Relaxed structures: R-3m NaInSe2(11-20) on P63/mmc MoSe2(0001)

2 cells of NaInSe2(11-20) on 10 of MoSe2(0001), with [1-100] along [11-20]; the film is strained by +4.4% and −4.4% in the plane and +0.5% along its normal. The learned potential PET-MAD placed the film on the substrate, for up to three pairs of terminations. DFT then relaxed up to 6 Å on each side of the interface, with the rest of the substrate held and the rest of the film rigid, and the same atoms of each slab alone.

The interface (24 In, 40 Mo, 24 Na and 128 Se atoms), relaxed in r2SCAN+rVV10:
216
Lattice="-6.6199 0 0 -1.655 -14.3326 0 0 0 64" pbc="T T F"
Se -6.615 -13.377 7.757
Se -3.305 -13.377 7.757
Se -4.96 -10.511 7.757
Se -1.65 -10.511 7.757
Se -6.615 -7.644 7.757
Se -3.305 -7.644 7.757
Se -4.96 -4.778 7.757
Se -1.65 -4.778 7.757
Se -6.615 -1.911 7.757
Se -3.305 -1.911 7.757
Mo -4.962 -12.422 9.412
Mo -1.652 -12.422 9.412
Mo -6.617 -9.556 9.412
Mo -3.307 -9.556 9.412
Mo -4.962 -6.689 9.412
Mo -1.652 -6.689 9.412
Mo -6.617 -3.823 9.412
Mo -3.307 -3.823 9.412
Mo -4.962 -0.956 9.412
Mo -1.652 -0.956 9.412
Se -6.617 -13.379 11.061
Se -3.308 -13.379 11.061
Se -4.963 -10.512 11.061
Se -1.653 -10.512 11.061
Se -6.617 -7.646 11.061
Se -3.307 -7.646 11.061
Se -4.962 -4.779 11.061
Se -1.653 -4.779 11.061
Se -6.617 -1.913 11.061
Se -3.307 -1.913 11.061
Se -4.965 -12.422 14.346
Se -1.655 -12.422 14.346
Se -6.62 -9.555 14.346
Se -3.31 -9.555 14.346
Se -4.965 -6.689 14.346
Se -1.655 -6.689 14.346
Se -6.62 -3.822 14.346
Se -3.31 -3.822 14.346
Se -4.965 -0.956 14.346
Se -1.655 -0.956 14.346
Mo -6.62 -13.377 16.005
Mo -3.31 -13.377 16.005
Mo -4.965 -10.511 16.005
Mo -1.655 -10.511 16.005
Mo -6.62 -7.644 16.005
Mo -3.31 -7.644 16.005
Mo -4.965 -4.777 16.005
Mo -1.655 -4.777 16.005
Mo -6.62 -1.911 16.005
Mo -3.31 -1.911 16.005
Se -4.965 -12.422 17.664
Se -1.655 -12.422 17.664
Se -6.62 -9.555 17.664
Se -3.31 -9.555 17.664
Se -4.965 -6.689 17.664
Se -1.655 -6.689 17.664
Se -6.62 -3.822 17.664
Se -3.31 -3.822 17.664
Se -4.965 -0.956 17.664
Se -1.655 -0.956 17.664
Se -6.62 -13.377 20.909
Se -3.31 -13.377 20.909
Se -4.965 -10.511 20.909
Se -1.655 -10.511 20.909
Se -6.62 -7.644 20.909
Se -3.31 -7.644 20.909
Se -4.965 -4.777 20.909
Se -1.655 -4.777 20.909
Se -6.62 -1.911 20.909
Se -3.31 -1.911 20.909
Mo -4.965 -12.422 22.568
Mo -1.655 -12.422 22.568
Mo -6.62 -9.555 22.568
Mo -3.31 -9.555 22.568
Mo -4.965 -6.689 22.568
Mo -1.655 -6.689 22.568
Mo -6.62 -3.822 22.568
Mo -3.31 -3.822 22.568
Mo -4.965 -0.956 22.568
Mo -1.655 -0.956 22.568
Se -6.62 -13.377 24.227
Se -3.31 -13.377 24.227
Se -4.965 -10.511 24.227
Se -1.655 -10.511 24.227
Se -6.62 -7.644 24.227
Se -3.31 -7.644 24.227
Se -4.965 -4.777 24.227
Se -1.655 -4.777 24.227
Se -6.62 -1.911 24.227
Se -3.31 -1.911 24.227
Se -4.965 -12.415 27.485
Se -1.637 -12.424 27.481
Se -6.599 -9.547 27.477
Se -3.301 -9.54 27.489
Se -4.94 -6.679 27.495
Se -1.639 -6.678 27.501
Se -6.612 -3.82 27.515
Se -3.292 -3.826 27.506
Se -1.646 -0.958 27.479
Se -4.965 -0.95 27.496
Mo -3.304 -13.372 29.126
Mo -4.954 -10.505 29.146
Mo -1.638 -10.505 29.122
Mo -6.595 -7.643 29.142
Mo -3.304 -1.901 29.14
Mo -6.61 -13.374 29.159
Mo -3.292 -7.637 29.163
Mo -4.949 -4.777 29.158
Mo -1.641 -4.777 29.176
Mo -6.617 -1.899 29.161
Se -4.944 -12.414 30.799
Se -1.659 -12.409 30.792
Se -6.615 -9.558 30.799
Se -3.283 -9.565 30.801
Se -4.95 -6.683 30.819
Se -1.621 -6.703 30.804
Se -6.6 -3.814 30.826
Se -3.304 -3.804 30.82
Se -4.956 -0.951 30.818
Se -1.662 -0.934 30.789
Na -2.218 -11.008 33.85
Se -5.017 -8.737 33.913
Na -4.91 -3.765 33.881
Se -6.513 -13.079 33.954
Se -2.493 -5.818 34.012
Se -0.751 -1.658 34.008
In -7.055 -7.289 34.471
In -2.806 -0.193 34.486
Na -5.71 -10.904 35.871
In -3.736 -7.341 35.892
Na -1.612 -3.745 35.94
In -6.129 -0.169 35.916
Se -3.287 -12.78 36.075
Se -1.605 -9.047 36.059
Se -5.84 -5.604 36.108
Se -4.017 -1.895 36.102
Se -6.683 -12.968 38.027
Se -4.83 -8.866 38.02
Se -2.587 -5.811 38.044
Se -0.653 -1.695 38.047
Na -2.445 -10.909 38.147
In -7.012 -7.325 38.115
In -2.846 -0.173 38.121
Na -4.922 -3.753 38.16
Se -3.438 -12.915 40.075
Na -5.753 -10.917 40.075
Se -1.452 -8.919 40.075
In -3.685 -7.334 40.076
Se -5.92 -5.749 40.075
Na -1.615 -3.75 40.075
Se -3.935 -1.752 40.075
In -6.167 -0.168 40.076
Se -6.748 -12.915 42.075
Na -2.443 -10.917 42.075
Se -4.763 -8.919 42.075
In -6.995 -7.334 42.076
Se -2.61 -5.749 42.075
Na -4.925 -3.75 42.075
Se -0.625 -1.752 42.075
In -2.857 -0.168 42.076
Se -3.438 -12.915 44.075
Na -5.753 -10.917 44.075
Se -1.452 -8.919 44.075
In -3.685 -7.334 44.076
Se -5.92 -5.749 44.075
Na -1.615 -3.75 44.075
Se -3.935 -1.752 44.075
In -6.167 -0.168 44.076
Se -6.748 -12.915 46.076
Na -2.443 -10.917 46.075
Se -4.763 -8.919 46.075
In -6.995 -7.334 46.076
Se -2.61 -5.749 46.076
Na -4.925 -3.75 46.075
Se -0.625 -1.752 46.075
In -2.857 -0.168 46.076
Se -3.438 -12.915 48.076
Na -5.753 -10.917 48.075
Se -1.452 -8.919 48.075
In -3.685 -7.334 48.076
Se -5.92 -5.749 48.076
Na -1.615 -3.75 48.075
Se -3.935 -1.752 48.075
In -6.167 -0.168 48.076
Se -6.748 -12.915 50.076
Na -2.443 -10.917 50.075
Se -4.763 -8.919 50.075
In -6.995 -7.334 50.076
Se -2.61 -5.749 50.076
Na -4.925 -3.75 50.075
Se -0.625 -1.752 50.075
In -2.857 -0.168 50.076
Na -5.747 -10.921 51.986
In -3.684 -7.336 52.019
Na -1.609 -3.755 51.986
In -6.167 -0.169 52.019
Se -3.387 -12.983 52.128
Se -1.501 -8.856 52.125
Se -5.87 -5.817 52.128
Se -3.983 -1.69 52.125
Se -6.625 -12.802 54.048
Se -4.883 -9.038 54.048
Se -2.487 -5.636 54.048
Se -0.746 -1.872 54.048
Na -2.439 -10.917 54.257
In -6.996 -7.338 54.318
Na -4.921 -3.751 54.257
In -2.859 -0.172 54.318
In -3.687 -7.338 55.688
In -6.17 -0.172 55.688
Na -5.739 -10.928 56.057
Na -1.601 -3.762 56.057
Se -3.242 -13.039 56.242
Se -1.646 -8.798 56.244
Se -5.724 -5.872 56.242
Se -4.129 -1.632 56.244

The strained slab of R-3m NaInSe2(11-20) alone (24 In, 24 Na and 48 Se atoms), relaxed in r2SCAN+rVV10:
96
Lattice="-6.6199 0 0 -1.655 -14.3326 0 0 0 35.84" pbc="T T F"
Se -4.994 -8.765 6.747
Se -6.534 -13.072 6.778
Se -2.442 -5.877 6.784
Se -0.805 -1.629 6.774
Na -2.16 -11.049 6.912
Na -4.829 -3.811 6.911
In -7.017 -7.319 7.327
In -2.837 -0.18 7.337
Na -5.688 -10.907 8.73
In -3.711 -7.353 8.701
Na -1.6 -3.761 8.746
In -6.159 -0.188 8.719
Se -3.309 -12.799 8.963
Se -1.58 -9.042 8.956
Se -5.819 -5.626 8.975
Se -4.036 -1.885 8.966
Se -6.696 -12.979 10.878
Se -4.816 -8.865 10.882
Se -2.574 -5.814 10.884
Se -0.666 -1.701 10.888
Na -2.435 -10.918 11.019
In -7.004 -7.334 10.983
Na -4.919 -3.759 11.024
In -2.853 -0.172 10.988
Se -3.438 -12.917 12.933
Na -5.753 -10.918 12.932
Se -1.452 -8.92 12.932
In -3.685 -7.336 12.933
Se -5.92 -5.75 12.933
Na -1.615 -3.752 12.932
Se -3.935 -1.754 12.932
In -6.167 -0.169 12.933
Se -6.748 -12.917 14.933
Na -2.443 -10.918 14.933
Se -4.762 -8.92 14.932
In -6.995 -7.336 14.934
Se -2.61 -5.75 14.933
Na -4.926 -3.752 14.933
Se -0.625 -1.754 14.932
In -2.857 -0.169 14.934
Se -3.438 -12.917 16.933
Na -5.753 -10.918 16.933
Se -1.452 -8.92 16.933
In -3.685 -7.336 16.934
Se -5.92 -5.75 16.933
Na -1.615 -3.752 16.933
Se -3.935 -1.754 16.933
In -6.167 -0.169 16.934
Se -6.748 -12.917 18.933
Na -2.443 -10.918 18.933
Se -4.762 -8.92 18.933
In -6.995 -7.336 18.934
Se -2.61 -5.75 18.933
Na -4.926 -3.752 18.933
Se -0.625 -1.754 18.933
In -2.857 -0.169 18.934
Se -3.438 -12.917 20.933
Na -5.753 -10.918 20.933
Se -1.452 -8.92 20.933
In -3.685 -7.336 20.934
Se -5.92 -5.75 20.933
Na -1.615 -3.752 20.933
Se -3.935 -1.754 20.933
In -6.167 -0.169 20.934
Se -6.748 -12.917 22.934
Na -2.443 -10.918 22.933
Se -4.762 -8.92 22.933
In -6.995 -7.336 22.934
Se -2.61 -5.75 22.934
Na -4.926 -3.752 22.933
Se -0.625 -1.754 22.933
In -2.857 -0.169 22.934
Na -5.746 -10.922 24.844
Na -1.609 -3.756 24.844
In -3.684 -7.337 24.876
In -6.166 -0.171 24.876
Se -3.387 -12.985 24.986
Se -1.501 -8.858 24.983
Se -5.87 -5.818 24.986
Se -3.983 -1.691 24.983
Se -6.625 -12.803 26.905
Se -4.883 -9.04 26.906
Se -2.487 -5.637 26.905
Se -0.746 -1.874 26.906
Na -2.439 -10.919 27.115
Na -4.921 -3.752 27.115
In -6.996 -7.34 27.176
In -2.859 -0.173 27.176
In -3.687 -7.34 28.546
In -6.17 -0.174 28.546
Na -5.739 -10.93 28.915
Na -1.601 -3.763 28.915
Se -3.242 -13.04 29.099
Se -1.646 -8.8 29.102
Se -5.724 -5.874 29.099
Se -4.129 -1.634 29.102
